Relaxed structures from a DFT study of gaseous GaH3(NHMe2); name: (dimethylamine)trihydridogallium

They can include metastable forms and fragments. An ion may have rearranged or come apart. Learned potentials proposed many of the starting structures.

The neutral form of GaH3(NHMe2) (2 C, 1 Ga, 10 H and 1 N atoms, singlet), relaxed in ωB97X-D3(BJ):
14
pbc="F F F"
Ga -0.577 -0.868 -1.542
H -1.207 0.274 -2.441
H -1.543 -2.014 -1.026
H 0.94 -1.248 -1.795
C 0.211 -0.664 1.32
N -0.324 0.212 0.266
C 0.513 1.401 0.044
H -0.471 -1.513 1.465
H 0.342 -0.124 2.273
H 1.184 -1.055 0.989
H -1.259 0.51 0.527
H 0.047 2.032 -0.725
H 1.495 1.073 -0.326
H 0.651 1.984 0.971

The cation of GaH3(NHMe2) (2 C, 1 Ga, 10 H and 1 N atoms, charge +1, doublet), relaxed in ωB97X-D3(BJ):
14
pbc="F F F"
Ga -2.146 -2.304 0.813
H -0.69 -0.269 -0.619
H -1.901 -1.382 -0.508
H -1.098 -2.025 1.979
C -0.144 1.437 0.429
N 0.088 0.423 -0.643
C 1.382 -0.313 -0.512
H -1.111 1.925 0.255
H 0.665 2.178 0.401
H -0.149 0.921 1.397
H 0.043 0.874 -1.558
H 1.467 -1.034 -1.336
H 1.384 -0.838 0.452
H 2.209 0.407 -0.551

The anion of GaH3(NHMe2) (2 C, 1 Ga, 10 H and 1 N atoms, charge -1, doublet), relaxed in ωB97X-D3(BJ):
14
pbc="F F F"
Ga -1.878 -0.62 -1.911
H -0.571 0.247 -2.319
H -1.488 -1.742 -0.81
H -2.638 -1.237 -3.192
C 0.43 -0.623 1.53
N 1.059 -0.045 0.353
C 0.936 1.403 0.325
H 0.457 -1.721 1.464
H -0.631 -0.322 1.653
H 0.984 -0.319 2.437
H 0.594 -0.414 -0.472
H 1.334 1.79 -0.626
H 1.524 1.846 1.15
H -0.112 1.757 0.418

The neutral form of GaH2(NHMe2) (2 C, 1 Ga, 9 H and 1 N atoms, doublet), relaxed in ωB97X-D3(BJ):
13
pbc="F F F"
Ga 0.886 1.649 -0.878
H 0.264 1.578 -2.348
H 0.092 2.456 0.249
C 0.748 -0.555 1.163
N 0.31 -0.314 -0.22
C -1.142 -0.493 -0.387
H 1.84 -0.449 1.224
H 0.291 0.206 1.812
H 0.452 -1.558 1.516
H 0.795 -0.955 -0.84
H -1.47 -1.495 -0.062
H -1.408 -0.339 -1.442
H -1.659 0.269 0.214

The cation of GaH2(NHMe2) (2 C, 1 Ga, 9 H and 1 N atoms, charge +1, singlet), relaxed in ωB97X-D3(BJ):
13
pbc="F F F"
Ga -1.737 0.317 -0.746
H -1.78 -0.986 -1.566
H -2.583 1.536 -0.338
C 1.18 0.115 -0.821
N 0.077 0.41 0.136
C 0.069 -0.536 1.289
H 1.179 0.86 -1.629
H 2.15 0.143 -0.304
H 1.025 -0.886 -1.247
H 0.217 1.35 0.505
H -0.723 -0.253 1.997
H -0.112 -1.555 0.917
H 1.038 -0.514 1.809

The anion of GaH2(NHMe2) (2 C, 1 Ga, 9 H and 1 N atoms, charge -1, singlet), relaxed in ωB97X-D3(BJ):
13
pbc="F F F"
Ga 2.261 1.255 -1.408
H 0.754 2.077 -1.442
H 1.546 -0.229 -1.861
C 0.235 0.32 1.237
N -0.859 0.267 0.278
C -1.166 -1.098 -0.115
H 0.523 1.368 1.408
H 1.138 -0.233 0.899
H -0.084 -0.112 2.204
H -0.551 0.786 -0.544
H -1.937 -1.095 -0.903
H -0.285 -1.649 -0.503
H -1.573 -1.656 0.75
